Relaxed structures from a DFT study of the etch step (*O)2SiF2 + MeOH(g) → (*O)SiF2(OCH3) + *OH (MeOH breaking the Si-O back bond; once the site has reacted with 1 HF) on α-cristobalite SiO2(101) with 4.9 single silanols per nm²

They can include metastable forms, forms that only their symmetry keeps from distorting, and reference structures, such as a clean host or a free molecule. Many lattices were held, and may come from another functional. Learned potentials proposed many of the starting structures, and made any amorphous part.

A slab (1 C, 2 F, 20 H, 64 O and 32 Si atoms), relaxed in r2SCAN+rVV10 with the first 40 atoms held:
119
Lattice="12.8567 0 0 -2.0524 12.6918 0 0 0 25" pbc="T T F"
H 7.08 2.814 6
H 3.353 5.987 6
H -0.375 9.16 6
H 8.755 12.333 6
H 1.73 0.184 6.474
H 10.859 3.357 6.474
H 7.132 6.53 6.474
H 3.405 9.703 6.474
O 5.86 1.102 7.332
O 2.133 4.275 7.332
O 11.262 7.448 7.332
O 7.535 10.621 7.332
Si 6.589 2.542 7.355
Si 2.862 5.715 7.355
Si -0.866 8.888 7.355
Si 8.264 12.061 7.355
Si 2.254 0.295 7.843
O 9.267 0.518 7.774
Si 11.383 3.467 7.843
O 5.539 3.691 7.774
Si 7.656 6.64 7.843
O 1.812 6.864 7.774
Si 3.929 9.813 7.843
O 10.941 10.037 7.774
O 0 2.816 7.898
O 9.129 5.989 7.898
O 5.402 9.162 7.898
O 1.675 12.335 7.898
Si 5.232 0.017 8.345
O 2.383 1.84 8.29
Si 1.505 3.19 8.345
O 11.512 5.013 8.29
Si 10.634 6.363 8.345
O 7.785 8.186 8.29
Si 6.907 9.536 8.345
O 4.058 11.358 8.29
O 7.806 2.577 8.414
O 4.078 5.75 8.414
O 0.351 8.923 8.414
O 9.481 12.096 8.414
Si 9.103 1.718 8.85
Si 10.777 11.239 8.849
O 10.409 2.671 8.867
Si 5.38 4.892 8.851
O 6.682 5.847 8.865
Si 1.652 8.067 8.857
O 2.956 9.019 8.866
O -0.773 12.189 8.867
O 5.253 0.642 9.833
O 1.557 3.84 9.822
O 10.666 7.021 9.818
O 6.897 10.188 9.818
O 5.209 4.291 10.343
O 10.537 10.679 10.344
O 8.904 1.146 10.355
O 1.464 7.508 10.363
O 0.165 2.122 11.213
O 9.198 5.378 11.225
O 5.651 8.356 11.228
Si 4.572 0.412 11.275
Si 0.903 3.562 11.265
Si 10.008 6.781 11.265
Si 6.25 9.869 11.26
O 1.777 11.663 11.298
O 3.452 1.567 11.542
O -0.145 4.741 11.607
O 9.004 7.989 11.626
O 5.094 10.95 11.586
Si 9.505 1.391 11.831
Si 5.717 4.447 11.873
Si 1.967 7.68 11.897
Si 11.086 10.834 11.858
O 10.953 0.717 12.015
O -0.313 10.162 11.972
O 7.203 3.845 12.089
O 3.453 7.078 12.078
O 9.647 2.961 12.17
H 6.582 0.476 12.261
Si 12.49 1.078 12.334
Si 8.735 4.29 12.336
O 5.801 5.987 12.321
O -1.582 12.392 12.278
O 2.048 3.578 12.415
O 11.185 6.763 12.377
Si 5.009 7.394 12.368
O 2.048 9.229 12.353
O 7.439 9.996 12.363
Si 1.196 10.598 12.376
O 5.648 0.621 12.465
H 4.909 11.038 12.54
Si 3.369 2.687 12.708
Si -0.362 5.883 12.738
O 4.677 3.626 12.805
O 0.933 6.845 12.83
Si 8.744 9.129 12.752
O 10.04 10.095 12.848
O 8.495 0.672 12.888
O -0.223 1.779 13.803
O 8.942 4.924 13.822
O 5.171 8.087 13.828
O 1.29 11.216 13.876
H 1.118 12.159 13.98
O 3.121 1.927 14.142
H 9.854 4.919 14.149
H 6.082 8.214 14.131
O -0.735 5.168 14.157
O 8.361 8.43 14.175
H 0.61 1.629 14.265
H -0.363 4.291 14.309
O 5.304 11.494 14.278
Si 6.408 12.663 14.334
H 8.772 7.584 14.382
F 7.833 12.127 14.731
H 3.835 1.998 14.782
H 3.63 10.582 15.028
F 8.065 1.024 15.44
C 4.59 10.94 15.398
H 5.157 10.108 15.816
H 4.427 11.706 16.161

A slab (1 C, 2 F, 20 H, 64 O and 32 Si atoms), relaxed in r2SCAN+rVV10 with the first 40 atoms held:
119
Lattice="12.8567 0 0 -2.0524 12.6918 0 0 0 25" pbc="T T F"
H 7.08 2.814 6
H 3.353 5.987 6
H -0.375 9.16 6
H 8.755 12.333 6
H 1.73 0.184 6.474
H 10.859 3.357 6.474
H 7.132 6.53 6.474
H 3.405 9.703 6.474
O 5.86 1.102 7.332
O 2.133 4.275 7.332
O 11.262 7.448 7.332
O 7.535 10.621 7.332
Si 6.589 2.542 7.355
Si 2.862 5.715 7.355
Si -0.866 8.888 7.355
Si 8.264 12.061 7.355
Si 2.254 0.294 7.843
O 9.266 0.518 7.774
Si 11.383 3.467 7.843
O 5.539 3.691 7.774
Si 7.656 6.64 7.843
O 1.812 6.864 7.774
Si 3.929 9.813 7.843
O 10.942 10.037 7.774
O 0 2.816 7.898
O 9.129 5.989 7.898
O 5.402 9.162 7.898
O 1.675 12.335 7.898
Si 5.232 0.017 8.345
O 2.383 1.84 8.29
Si 1.505 3.19 8.345
O 11.512 5.013 8.29
Si 10.634 6.363 8.345
O 7.785 8.186 8.29
Si 6.907 9.536 8.345
O 4.058 11.358 8.29
O 7.806 2.577 8.414
O 4.078 5.75 8.414
O 0.351 8.923 8.414
O 9.48 12.096 8.414
Si 10.777 11.238 8.848
Si 9.105 1.719 8.852
O 10.41 2.673 8.867
Si 5.379 4.891 8.854
O 6.681 5.846 8.865
Si 1.652 8.067 8.854
O 2.956 9.02 8.868
O -0.772 12.189 8.869
O 5.252 0.637 9.835
O 1.55 3.859 9.812
O 10.667 7.022 9.817
O 6.894 10.184 9.821
O 5.2 4.293 10.345
O 10.544 10.661 10.338
O 8.926 1.155 10.364
O 1.457 7.506 10.358
O 0.166 2.154 11.215
O 9.159 5.408 11.218
O 5.631 8.366 11.236
Si 4.565 0.441 11.279
Si 0.894 3.6 11.255
Si 9.989 6.799 11.257
Si 6.238 9.877 11.262
O 1.769 11.691 11.327
O 3.451 1.603 11.521
O -0.162 4.776 11.586
O 8.998 8.023 11.6
O 5.086 10.966 11.576
Si 9.509 1.428 11.844
Si 5.688 4.446 11.884
Si 1.953 7.686 11.891
Si 11.069 10.849 11.856
O -0.331 10.17 12.017
O 10.957 0.774 12.079
O 7.18 3.854 12.099
O 3.434 7.083 12.089
O 9.63 3.002 12.167
O -1.597 12.409 12.235
H 6.574 0.556 12.286
Si 8.705 4.321 12.335
O 5.779 5.992 12.322
O 2.038 9.24 12.334
Si 12.511 1.112 12.35
O 2.044 3.65 12.395
O 11.155 6.776 12.382
Si 4.992 7.399 12.373
O 7.421 10.005 12.372
Si 1.186 10.611 12.372
O 5.631 0.644 12.478
H 4.9 11.077 12.526
Si 3.326 2.706 12.705
Si -0.384 5.902 12.731
Si 8.733 9.14 12.746
O 4.647 3.629 12.811
O 0.904 6.877 12.83
O 8.484 0.711 12.893
O 10.02 10.12 12.851
O -0.127 1.784 13.818
O 8.916 4.968 13.816
O 5.151 8.09 13.835
O 1.29 11.329 13.839
H 0.79 1.766 14.138
O 2.953 1.966 14.114
H 9.825 4.942 14.149
O -0.747 5.184 14.15
H 6.06 8.216 14.142
O 8.368 8.412 14.159
Si 8.469 0.007 14.336
H 3.405 1.131 14.285
H -0.344 4.326 14.326
H 8.732 7.532 14.312
O 5.311 11.529 14.285
H 0.963 10.825 14.589
F 7.839 12.144 14.719
H 4.044 10.142 15.086
C 4.725 10.913 15.443
F 8.097 1.051 15.456
H 4.183 11.658 16.029
H 5.499 10.445 16.058
